Relaxed structures: Sc3VRu4

In Sc3VRu4, one V atom in 4 was replaced by Ti or W. All runs used one cell of 32 atoms, in which the atoms and the lattice relaxed.

Sc3VRu4 (R-3m), relaxed in HSE06:
{"group": "R-3m", "cell": {"a": 4.421, "c": 21.692}, "sites": [["Ru", "6c", 0, 0, 0.1301], ["Ru", "6c", 0, 0, 0.3809], ["Sc", "3a", 0, 0, 0], ["Sc", "6c", 0, 0, 0.2498], ["V", "3b", 0, 0, 0.5]]}

Sc3VRu4 (R-3m), relaxed in HSE12s:
{"group": "R-3m", "cell": {"a": 4.413, "c": 21.681}, "sites": [["Ru", "6c", 0, 0, 0.1302], ["Ru", "6c", 0, 0, 0.3809], ["Sc", "3a", 0, 0, 0], ["Sc", "6c", 0, 0, 0.2498], ["V", "3b", 0, 0, 0.5]]}

Ti substituting for V in Sc3VRu4 (R-3m), 1 in 4, relaxed in r2SCAN:
{"group": "R-3m", "cell": {"a": 8.886, "c": 21.781}, "sites": [["Ru", "6c", 0, 0, 0.1216], ["Ru", "6c", 0, 0, 0.3706], ["Ru", "18h", 0.0007, 0.5004, 0.1192], ["Ru", "18h", 0.0045, 0.5023, 0.3705], ["Sc", "3b", 0, 0, 0.5], ["Sc", "6c", 0, 0, 0.2505], ["Sc", "9d", 0, 0.5, 0.5], ["Sc", "18h", 0.0001, 0.5, 0.7497], ["Ti", "3a", 0, 0, 0], ["V", "9e", 0, 0.5, 0]]}

Ti substituting for V in Sc3VRu4 (R-3m), 1 in 4, relaxed in PBEsol:
{"group": "R-3m", "cell": {"a": 8.821, "c": 21.598}, "sites": [["Ru", "6c", 0, 0, 0.1217], ["Ru", "6c", 0, 0, 0.3708], ["Ru", "18h", 0.0007, 0.5003, 0.1194], ["Ru", "18h", 0.0043, 0.5021, 0.3707], ["Sc", "3b", 0, 0, 0.5], ["Sc", "6c", 0, 0, 0.2504], ["Sc", "9d", 0, 0.5, 0.5], ["Sc", "18h", 0.0001, 0.5, 0.7497], ["Ti", "3a", 0, 0, 0], ["V", "9e", 0, 0.5, 0]]}

Ti substituting for V in Sc3VRu4 (R-3m), 1 in 4, relaxed in HSE06:
{"group": "R-3m", "cell": {"a": 8.858, "c": 21.73}, "sites": [["Ru", "6c", 0, 0, 0.1296], ["Ru", "6c", 0, 0, 0.3785], ["Ru", "18h", 0.0007, 0.5004, 0.6191], ["Ru", "18h", 0.0048, 0.5024, 0.8703], ["Sc", "3a", 0, 0, 0], ["Sc", "6c", 0, 0, 0.2496], ["Sc", "9e", 0, 0.5, 0], ["Sc", "18h", 0.0002, 0.5001, 0.2497], ["Ti", "3b", 0, 0, 0.5], ["V", "9d", 0, 0.5, 0.5]]}

Ti substituting for V in Sc3VRu4 (R-3m), 1 in 4, relaxed in HSE12s:
{"group": "R-3m", "cell": {"a": 8.844, "c": 21.711}, "sites": [["Ru", "6c", 0, 0, 0.1297], ["Ru", "6c", 0, 0, 0.3786], ["Ru", "18h", 0.0008, 0.5004, 0.6191], ["Ru", "18h", 0.0049, 0.5024, 0.8703], ["Sc", "3a", 0, 0, 0], ["Sc", "6c", 0, 0, 0.2496], ["Sc", "9e", 0, 0.5, 0], ["Sc", "18h", 0.0003, 0.5001, 0.2497], ["Ti", "3b", 0, 0, 0.5], ["V", "9d", 0, 0.5, 0.5]]}

W substituting for V in Sc3VRu4 (R-3m), 1 in 4, relaxed in r2SCAN:
{"group": "R-3m", "cell": {"a": 8.894, "c": 21.788}, "sites": [["Ru", "6c", 0, 0, 0.12], ["Ru", "6c", 0, 0, 0.37], ["Ru", "18h", 0.0001, 0.5, 0.3701], ["Ru", "18h", 0.0006, 0.5003, 0.8808], ["Sc", "3b", 0, 0, 0.5], ["Sc", "6c", 0, 0, 0.2505], ["Sc", "9d", 0, 0.5, 0.5], ["Sc", "18h", 0.0021, 0.501, 0.2498], ["V", "9e", 0, 0.5, 0], ["W", "3a", 0, 0, 0]]}

W substituting for V in Sc3VRu4 (R-3m), 1 in 4, relaxed in PBEsol:
{"group": "R-3m", "cell": {"a": 8.831, "c": 21.608}, "sites": [["Ru", "6c", 0, 0, 0.1203], ["Ru", "6c", 0, 0, 0.3703], ["Ru", "18h", 0.0004, 0.5002, 0.3704], ["Ru", "18h", 0.0006, 0.5003, 0.8807], ["Sc", "3b", 0, 0, 0.5], ["Sc", "6c", 0, 0, 0.2505], ["Sc", "9d", 0, 0.5, 0.5], ["Sc", "18h", 0.0021, 0.501, 0.2497], ["V", "9e", 0, 0.5, 0], ["W", "3a", 0, 0, 0]]}

W substituting for V in Sc3VRu4 (R-3m), 1 in 4, relaxed in HSE06:
{"group": "R-3m", "cell": {"a": 8.865, "c": 21.735}, "sites": [["Ru", "6c", 0, 0, 0.1199], ["Ru", "6c", 0, 0, 0.3699], ["Ru", "18h", 0.0001, 0.5001, 0.37], ["Ru", "18h", 0.0006, 0.5003, 0.8809], ["Sc", "3b", 0, 0, 0.5], ["Sc", "6c", 0, 0, 0.2503], ["Sc", "9d", 0, 0.5, 0.5], ["Sc", "18h", 0.0021, 0.501, 0.2496], ["V", "9e", 0, 0.5, 0], ["W", "3a", 0, 0, 0]]}

W substituting for V in Sc3VRu4 (R-3m), 1 in 4, relaxed in HSE12s:
{"group": "R-3m", "cell": {"a": 8.849, "c": 21.726}, "sites": [["Ru", "6c", 0, 0, 0.1199], ["Ru", "6c", 0, 0, 0.3699], ["Ru", "18h", 0.0001, 0.5, 0.3699], ["Ru", "18h", 0.0006, 0.5003, 0.8809], ["Sc", "3b", 0, 0, 0.5], ["Sc", "6c", 0, 0, 0.2503], ["Sc", "9d", 0, 0.5, 0.5], ["Sc", "18h", 0.0021, 0.501, 0.2496], ["V", "9e", 0, 0.5, 0], ["W", "3a", 0, 0, 0]]}
